Relaxed surfaces of Mn2MoF7 (C2)

Miller indices refer to the conventional cell with roughly a = 18.4 Å, b = 5.0 Å, c = 5.9 Å, beta = 91.9°. A slab's termination, or an adsorbate's site, needn't be the most stable one. Unless it was free, the lattice is the bulk crystal's, which may come from another functional.

A (100) slab (56 F, 16 Mn and 8 Mo atoms), relaxed in r2SCAN:
80
Lattice="5.8643 0 0 0 9.8881 0 0 0 32.9263" pbc="T T F"
F 4.843 3.785 7.854
F 1.339 8.795 7.911
F 4.878 6.449 8.288
F 4.439 1.045 8.453
F 1.484 1.615 8.497
F 1.945 6.204 8.483
Mn 2.772 0.081 8.917
Mn 3.532 5.069 8.923
Mo 5.672 2.507 9.183
Mo 0.494 7.46 9.197
F 1.082 3.926 9.961
F 4.735 8.523 9.992
F 4.047 3.413 10.176
F 1.867 8.572 10.312
F 3.028 5.861 10.95
F 5.847 6.35 10.939
F 2.979 0.907 11.008
F 0.073 1.443 11.027
Mn 1.351 4.856 11.77
Mn 4.112 7.472 11.754
Mn 1.368 9.865 11.935
Mn 4.132 2.361 11.991
F 5.335 4.021 12.65
F 5.356 9.006 12.647
F 2.374 3.265 12.664
F 2.494 8.312 12.778
F 1.221 5.777 13.698
F 4.195 6.463 13.67
F 1.166 0.881 13.814
F 4.109 1.453 13.849
Mo 5.337 4.929 14.555
Mo 5.324 9.787 14.608
Mn 2.411 7.321 14.721
Mn 2.331 2.484 14.752
F 3.616 4.049 15.076
F 0.604 8.224 15.092
F 0.545 3.354 15.161
F 3.661 8.877 15.214
F 5.57 0.72 16.463
F 2.638 1.548 16.463
F 5.57 5.691 16.463
F 2.638 6.409 16.463
F 1.614 8.877 17.713
F 4.732 3.354 17.765
F 1.66 4.049 17.85
F 4.672 8.225 17.835
Mn 2.945 2.485 18.175
Mn 2.865 7.321 18.205
Mo 5.817 9.788 18.318
Mo 5.804 4.929 18.372
F 4.11 0.882 19.113
F 1.167 1.453 19.078
F 4.055 5.777 19.228
F 1.081 6.463 19.257
F 2.783 8.312 20.149
F 2.902 3.265 20.263
F 5.805 4.021 20.277
F 5.784 9.006 20.279
Mn 1.144 2.361 20.935
Mn 3.908 9.865 20.991
Mn 3.925 4.857 21.157
Mn 1.164 7.473 21.172
F 2.297 0.907 21.919
F 5.203 1.443 21.899
F 2.248 5.861 21.977
F 5.294 6.35 21.988
F 3.408 8.572 22.614
F 1.229 3.413 22.751
F 0.54 8.523 22.935
F 4.194 3.926 22.966
Mo 5.468 2.507 23.743
Mo 4.782 7.461 23.729
Mn 2.504 0.081 24.009
Mn 1.745 5.069 24.004
F 3.792 1.615 24.43
F 3.331 6.203 24.444
F 0.837 1.045 24.473
F 0.399 6.449 24.638
F 3.937 8.795 25.015
F 0.432 3.785 25.072

A (100) slab (28 F, 8 Mn and 4 Mo atoms), relaxed in r2SCAN with the first 18 atoms held:
40
Lattice="4.9441 0 0 0 5.8643 0 0 0 31.7622" pbc="T T F"
F 0.876 2.348 12.63
F 1.716 5.28 12.63
F 3.332 1.378 14.006
F 4.071 4.424 13.995
Mn 4.931 2.61 14.376
Mo 2.476 5.511 14.52
F 0.884 0.786 15.29
F 1.607 3.744 15.299
F 4.116 2.57 16.463
F 3.266 5.507 16.481
Mn 4.943 0.807 17.201
Mn 2.471 3.596 17.233
F 1.644 1.834 17.971
F 0.794 4.761 17.953
F 4.079 0.659 19.135
F 3.356 3.618 19.144
Mo 0.004 4.757 19.914
Mn 2.459 1.793 20.058
F 1.502 2.787 7.309
F 0.944 5.698 7.449
Mn 2.344 1.154 8.074
Mn 0.094 3.999 8.095
F 4.028 2.226 8.687
F 3.325 5.113 8.792
F 1.613 0.992 10.039
F 0.902 3.907 10.024
Mo 2.498 5.07 10.747
Mn 4.919 2.108 10.881
F 4.086 0.295 11.275
F 3.341 3.334 11.255
F 0.873 3.036 20.425
F 1.577 5.861 20.467
F 3.378 2.126 21.762
F 4.176 4.989 21.807
F 1.458 4.391 23.254
F 0.938 1.441 23.355
Mn 2.579 2.674 23.51
Mo 4.823 5.612 23.623
F 3.448 0.984 24.423
F 3.909 3.959 24.372

A (110) slab (42 F, 12 Mn and 6 Mo atoms, net moment 0.5 μB), relaxed in r2SCAN with the first 24 atoms held:
60
Lattice="5.8643 0 0 -0.2922 9.5004 0 0 0 28.8894" pbc="T T F"
Mn 2.902 8.616 11.648
F 1.244 3.932 12.064
F 2.64 6.7 12.052
Mn 1.392 1.84 12.394
F 1.078 9.266 12.752
F 5.572 6.481 12.863
Mo 5.341 4.458 13.105
F 5.345 2.36 13.358
F 4.036 9.086 13.453
F 3.61 4.732 14.065
Mo -0.061 8.108 14.089
F 2.418 2.156 14.183
Mn 4.18 1.229 14.789
F 0.564 4.551 14.782
F 1.67 7.389 14.781
F 0.227 0.295 15.362
Mn 2.378 3.959 15.513
F 4.716 7.186 15.492
F 4.202 2.843 16.141
F 3.154 0.057 16.178
Mn 2.902 7.33 16.422
F 1.244 2.646 16.838
F 2.64 5.413 16.826
Mn 1.392 0.554 17.168
F 1.02 4.95 7.236
F 1.197 1.166 7.856
Mn 1.145 3.102 7.963
F 5.56 7.781 8.03
Mo 5.254 5.777 8.312
F 5.068 3.679 8.547
F 4.388 0.934 8.7
F 3.507 6.134 9.202
Mo -0.063 9.431 9.269
F 2.416 3.433 9.468
F 0.612 5.613 9.89
F 1.667 8.651 9.967
Mn 4.157 2.436 10.073
F 0.301 1.635 10.522
F 4.735 8.489 10.685
Mn 2.416 5.242 10.782
F 4.214 4.137 11.331
F 3.155 1.306 11.438
F 1 7.96 17.401
F 5.564 5.173 17.603
Mo 5.357 3.146 17.9
F 5.339 1.08 18.12
F 3.962 7.753 18.209
F 3.631 3.525 18.825
Mo -0.109 6.852 18.773
F 2.448 0.861 18.896
F 1.633 6.127 19.393
F 0.637 3.193 19.551
Mn 3.872 9.435 19.77
F -0.094 8.503 19.901
F 4.793 5.825 20.189
Mn 2.467 2.674 20.271
F 3.932 1.523 20.965
Mn 2.925 6.085 20.951
F 3.097 8.015 21.011
F 2.536 4.28 21.518

A (111) slab (42 F, 12 Mn and 6 Mo atoms), relaxed in r2SCAN with the first 22 atoms held:
60
Lattice="7.6703 0 0 1.37 9.4056 0 0 0 26.7653" pbc="T T F"
F 8.368 5.595 11.352
F 7.035 1.501 11.509
F 2.086 2.916 12.006
F 2.019 8.235 12.102
F 3.57 0.044 12.589
F 3.502 5.275 12.713
Mn 1.529 4.819 13.05
F 6.044 6.61 13.046
Mo 5.377 4.671 13.05
F 4.871 2.625 13.209
F 7.288 3.807 13.341
Mn 2.9 1.806 13.567
Mn 6.845 1.754 13.65
F 7.628 9.15 13.874
F 1.055 0.923 13.979
Mn 1.93 8.149 14.151
Mo 5.731 8.292 14.176
F 1.157 6.334 14.263
F 3.872 7.665 14.565
F 2.347 3.516 14.663
F 5.181 4.76 15.039
F 3.848 0.665 15.195
F 1.431 5.294 7.433
F 5.147 3.746 8.432
F 6.765 0.854 8.942
F 6.728 6.128 8.97
Mo 0.967 5.522 9.291
Mn 4.823 5.516 9.297
F 1.565 7.498 9.317
F 0.5 3.416 9.463
Mn 6.154 2.623 9.72
F 2.885 4.649 9.717
F 4.352 7.332 9.927
Mn 2.37 2.654 9.997
F 1.794 0.598 10.122
F 4.186 1.669 10.144
Mn 5.098 9.043 10.497
Mo 8.906 9.142 10.465
F 7.012 8.537 10.85
F 5.563 4.32 11.003
F 6.58 2.065 15.802
F 6.495 7.414 15.803
F 1.69 8.539 16.23
F 7.953 4.316 16.552
Mn 5.973 3.999 16.702
F 1.74 1.702 16.806
Mo 2.209 3.783 16.83
F 2.85 5.716 16.928
F 4.175 2.906 17.11
Mn 7.449 0.853 17.216
Mn 3.638 0.89 17.267
F 4.543 8.326 17.618
F 5.514 0.198 17.753
Mn 6.419 7.304 17.838
F 5.728 5.466 17.977
Mo 2.579 7.495 17.974
F 8.313 7.011 18.349
F 1.997 3.629 18.726
F 2.164 9.389 18.706
F 3.437 6.816 19.534

A (010) slab (70 F, 20 Mn and 10 Mo atoms), relaxed in r2SCAN with the first 49 atoms held:
100
Lattice="5.8643 0 0 -0.5844 18.3463 0 0 0 28.6807" pbc="T T F"
F 1.962 1.376 11.487
F 4.202 6.513 11.51
F 2.64 9.173 11.503
F 1.078 11.833 11.51
F 3.317 16.97 11.487
F 5.008 1.364 12.226
F 1.244 6.504 12.234
F 4.036 11.842 12.234
F 0.272 16.982 12.226
F 3.154 3.833 12.271
F -0.292 9.173 12.343
F 2.126 14.514 12.271
Mn 3.194 1.745 13.086
Mn 1.392 4.57 13.097
Mo 5.341 7.283 13.103
Mo -0.061 11.063 13.103
Mn 3.888 13.776 13.097
Mn 2.085 16.601 13.086
F 5.345 5.323 13.893
F -0.065 13.023 13.893
F 2.932 0 13.975
F 1.37 2.66 13.982
F 3.61 7.797 13.959
F 1.67 10.549 13.959
F 3.91 15.686 13.982
F 4.329 2.669 14.706
F 2.418 5.34 14.743
F 0.564 7.809 14.698
F 4.716 10.538 14.698
F 2.862 13.006 14.743
F 0.951 15.678 14.706
F 0 0 14.815
Mo 0.231 1.89 15.575
Mn 4.18 4.603 15.569
Mn 2.378 7.428 15.558
Mn 2.902 10.919 15.558
Mn 1.1 13.743 15.569
Mo 5.049 16.456 15.575
F 1.962 1.376 16.431
F 0.227 3.85 16.365
F 2.64 9.173 16.447
F 5.053 14.496 16.365
F 3.317 16.97 16.431
F 4.202 6.513 16.454
F 1.078 11.833 16.454
F 5.008 1.364 17.17
F 1.244 6.504 17.178
F 4.036 11.842 17.178
F 0.272 16.982 17.17
F 1.039 6.199 7.327
F -0.284 9.172 7.334
F 4.24 12.147 7.327
Mo 5.282 7.289 8.137
Mo -0.002 11.057 8.137
Mn 1.161 4.587 8.507
Mn 4.119 13.76 8.507
F 1.206 2.706 8.916
F 5.097 5.351 8.922
F 3.562 7.914 8.928
F 1.72 10.435 8.927
F 0.182 12.995 8.923
F 4.074 15.64 8.916
F 0.633 7.637 9.693
F 4.648 10.708 9.692
F 0 0 9.839
F 4.395 2.729 9.76
F 2.44 5.375 9.827
F 2.84 12.972 9.827
F 0.885 15.617 9.76
Mo 0.221 1.892 10.612
Mo 5.059 16.454 10.612
Mn 4.173 4.53 10.695
Mn 2.428 7.417 10.661
Mn 2.853 10.929 10.661
Mn 1.107 13.816 10.695
F 0.304 3.897 11.341
F 4.976 14.45 11.341
F 3.16 3.845 17.174
F 2.122 14.5 17.173
F -0.292 9.173 17.255
Mn 3.167 1.782 18.016
Mo 5.357 7.265 18.013
Mo -0.077 11.082 18.013
Mn 2.114 16.568 18.017
Mn 1.411 4.536 18.262
Mn 3.868 13.811 18.262
F 5.375 5.385 18.707
F -0.096 12.962 18.707
F 2.935 0.002 18.839
F 3.643 7.905 18.833
F 1.637 10.442 18.833
F 1.719 2.727 19.018
F 3.558 15.619 19.02
F 0.468 7.905 19.639
F 4.812 10.442 19.639
F 2.201 5.617 19.826
F 3.078 12.73 19.826
Mn 2.327 7.488 20.289
Mn 2.953 10.859 20.289
F 2.64 9.173 21.274
